Relaxed crystal structures

Gd2AgTl (Fm-3m), relaxed in r2SCAN:
{"group": "Fm-3m", "cell": {"a": 7.486}, "sites": [["Gd", "8c", 0.25, 0.25, 0.25], ["Ag", "4a", 0, 0, 0], ["Tl", "4b", 0.5, 0.5, 0.5]]}

Tb2FeGa6 (Fm-3m), relaxed in r2SCAN:
{"group": "Fm-3m", "cell": {"a": 8.66}, "sites": [["Tb", "8c", 0.25, 0.25, 0.25], ["Fe", "4a", 0, 0, 0], ["Ga", "24e", 0.2808, 0, 0]]}
